Relaxed structures: F-43m GaAs(110) on Imma NiFe2O4(100) [spinel (110)]

2 cells of GaAs(110) on 1 of NiFe2O4(100), with [001] along [010]; the film is strained by +3.8% and +3.1% in the plane and −1.6% along its normal. The learned potential PET-MAD placed the film on the substrate, for up to three pairs of terminations. DFT then relaxed up to 6 Å on each side of the interface, with the rest of the substrate held and the rest of the film rigid, and the same atoms of each slab alone.

The interface (24 As, 32 Fe, 24 Ga, 16 Ni and 64 O atoms), relaxed in r2SCAN+rVV10:
160
Lattice="5.8651 0 0 0 8.24 0 0 0 60.48" pbc="T T F"
O 1.465 0.147 6.929
O 1.466 3.674 7.027
Fe 1.467 1.888 7.174
Ni 0.124 4.22 8.441
Ni 2.807 4.217 8.443
Fe 1.465 7.283 8.416
O 0.019 2.108 8.523
O 2.912 2.106 8.522
O 2.942 6.171 8.521
O 5.851 6.173 8.521
Fe 4.398 1.181 8.869
O 4.397 4.178 9.749
Fe 4.396 6.181 9.755
O 1.465 3.995 9.921
O 1.466 0.167 9.99
Fe 1.463 2.086 10.029
O 4.398 8.116 10.05
O 0.056 2.063 11.419
O 2.875 2.063 11.418
Fe 4.398 3.228 11.374
Fe 1.466 5.121 11.411
O 3.042 6.158 11.409
O 5.754 6.158 11.411
Ni 0.018 8.196 11.43
Ni 2.915 8.197 11.43
O 1.466 0.069 12.817
O 4.399 8.171 12.817
Fe 1.466 2.06 12.875
O 1.466 4.051 12.933
O 4.399 4.189 12.933
Fe 4.399 6.18 12.875
Fe 4.399 1.01 14.341
O 0.079 2.079 14.341
O 2.854 2.079 14.341
Ni 0 4.12 14.341
Ni 2.933 4.12 14.341
O 3.011 6.16 14.341
O 5.787 6.16 14.341
Fe 1.466 7.23 14.341
O 1.466 4.051 15.749
O 4.399 4.189 15.749
Fe 1.466 2.06 15.807
Fe 4.399 6.18 15.807
O 1.466 0.069 15.865
O 4.399 8.171 15.865
Ni 0 0 17.273
Ni 2.933 0 17.273
O 0.079 2.041 17.273
O 2.854 2.041 17.273
Fe 4.399 3.11 17.273
Fe 1.466 5.13 17.273
O 3.011 6.2 17.273
O 5.787 6.2 17.273
O 1.466 0.069 18.682
Fe 1.466 2.06 18.739
Fe 4.399 6.18 18.739
O 4.399 8.171 18.682
O 1.466 4.051 18.797
O 4.399 4.189 18.797
Fe 4.399 1.01 20.205
O 0.079 2.079 20.205
O 2.854 2.079 20.205
Ni 0 4.12 20.205
Ni 2.933 4.12 20.205
O 3.011 6.16 20.205
O 5.787 6.16 20.205
Fe 1.466 7.23 20.205
O 1.466 4.051 21.614
O 4.399 4.189 21.614
O 1.466 0.069 21.729
Fe 1.466 2.06 21.671
Fe 4.399 6.18 21.671
O 4.399 8.171 21.729
Ni 0 0 23.137
Ni 2.933 0 23.137
O 0.079 2.041 23.137
O 2.854 2.041 23.137
Fe 4.399 3.11 23.137
Fe 1.466 5.13 23.137
O 3.011 6.2 23.137
O 5.787 6.2 23.137
O 1.466 0.069 24.546
O 4.399 8.171 24.546
Fe 1.466 2.06 24.603
Fe 4.399 6.18 24.603
O 1.466 4.051 24.661
O 4.399 4.189 24.661
O 2.991 6.166 26.047
O 5.813 6.161 26.049
Fe 4.402 1.037 26.062
O 0.092 2.075 26.06
O 2.842 2.073 26.058
Ni 0.016 4.104 26.07
Ni 2.921 4.106 26.075
Fe 1.466 7.266 26.084
O 4.411 4.2 27.448
Fe 4.406 6.168 27.428
O 1.464 4.045 27.562
O 4.418 8.143 27.578
O 1.449 0.033 27.673
Fe 1.467 2.062 27.678
O 0.033 1.963 28.926
O 2.937 1.952 28.89
Fe 4.416 2.999 28.896
O 2.996 6.181 28.887
Ni 5.82 0.021 29.038
Fe 1.455 5.181 29.029
O 5.785 6.199 28.971
Ni 2.968 8.234 28.96
Fe 4.375 5.892 30.246
O 4.296 4.046 30.477
O 4.323 7.801 30.483
As 1.671 1.297 31.549
As 1.787 5.449 31.677
Ga 3.117 3.358 31.878
Ga 3.202 7.751 32.036
Ga 0.391 1.27 33.653
As 4.772 3.295 33.715
Ga 0.32 5.359 33.68
As 4.825 7.456 33.814
As 1.85 1.279 35.67
Ga 3.294 3.326 35.684
As 1.844 5.381 35.657
Ga 3.267 7.45 35.712
Ga 0.361 1.267 37.646
As 4.788 3.328 37.646
Ga 0.361 5.387 37.646
As 4.788 7.448 37.646
As 1.856 1.268 39.612
Ga 3.293 3.327 39.612
As 1.856 5.388 39.612
Ga 3.293 7.447 39.612
Ga 0.361 1.267 41.577
As 4.788 3.328 41.577
Ga 0.361 5.387 41.577
As 4.788 7.448 41.577
As 1.856 1.268 43.542
Ga 3.293 3.327 43.543
As 1.856 5.388 43.542
Ga 3.293 7.447 43.543
Ga 0.361 1.267 45.508
As 4.788 3.328 45.508
Ga 0.361 5.387 45.508
As 4.788 7.448 45.508
As 1.856 1.268 47.473
Ga 3.293 3.327 47.473
As 1.856 5.388 47.473
Ga 3.293 7.447 47.473
Ga 0.349 1.268 49.428
As 4.764 3.328 49.449
Ga 0.349 5.388 49.428
As 4.764 7.448 49.449
As 1.875 1.264 51.404
As 1.875 5.384 51.404
Ga 3.304 3.325 51.475
Ga 3.304 7.445 51.475
Ga 5.824 1.261 52.912
Ga 5.824 5.381 52.912
As 4.645 3.319 53.56
As 4.645 7.439 53.56

The strained slab of F-43m GaAs(110) alone (24 As and 24 Ga atoms), relaxed in r2SCAN+rVV10:
48
Lattice="5.8651 0 0 0 8.24 0 0 0 35.84" pbc="T T F"
As 1.717 1.257 6.92
As 1.717 5.377 6.92
Ga 2.899 3.318 7.567
Ga 2.899 7.438 7.568
Ga 0.381 1.262 9.004
Ga 0.381 5.382 9.004
As 4.816 3.322 9.075
As 4.816 7.442 9.075
As 1.844 1.266 11.03
As 1.845 5.386 11.031
Ga 3.295 3.325 11.051
Ga 3.295 7.446 11.051
Ga 0.371 1.265 13.007
As 4.798 3.325 13.007
Ga 0.371 5.385 13.007
As 4.798 7.445 13.007
As 1.866 1.265 14.972
Ga 3.303 3.325 14.972
As 1.866 5.385 14.972
Ga 3.303 7.445 14.972
Ga 0.371 1.265 16.938
As 4.798 3.325 16.937
Ga 0.371 5.385 16.938
As 4.798 7.445 16.937
As 1.866 1.265 18.903
Ga 3.303 3.325 18.903
As 1.866 5.385 18.903
Ga 3.303 7.445 18.903
Ga 0.371 1.265 20.869
As 4.798 3.325 20.868
Ga 0.371 5.385 20.869
As 4.798 7.445 20.868
As 1.866 1.265 22.834
Ga 3.303 3.325 22.834
As 1.866 5.385 22.834
Ga 3.303 7.445 22.834
Ga 0.359 1.265 24.789
As 4.774 3.325 24.809
Ga 0.359 5.385 24.789
As 4.774 7.445 24.809
As 1.885 1.262 26.765
Ga 3.314 3.322 26.836
As 1.885 5.382 26.765
Ga 3.314 7.442 26.836
Ga 5.834 1.259 28.273
Ga 5.834 5.378 28.273
As 4.655 3.316 28.921
As 4.655 7.436 28.921
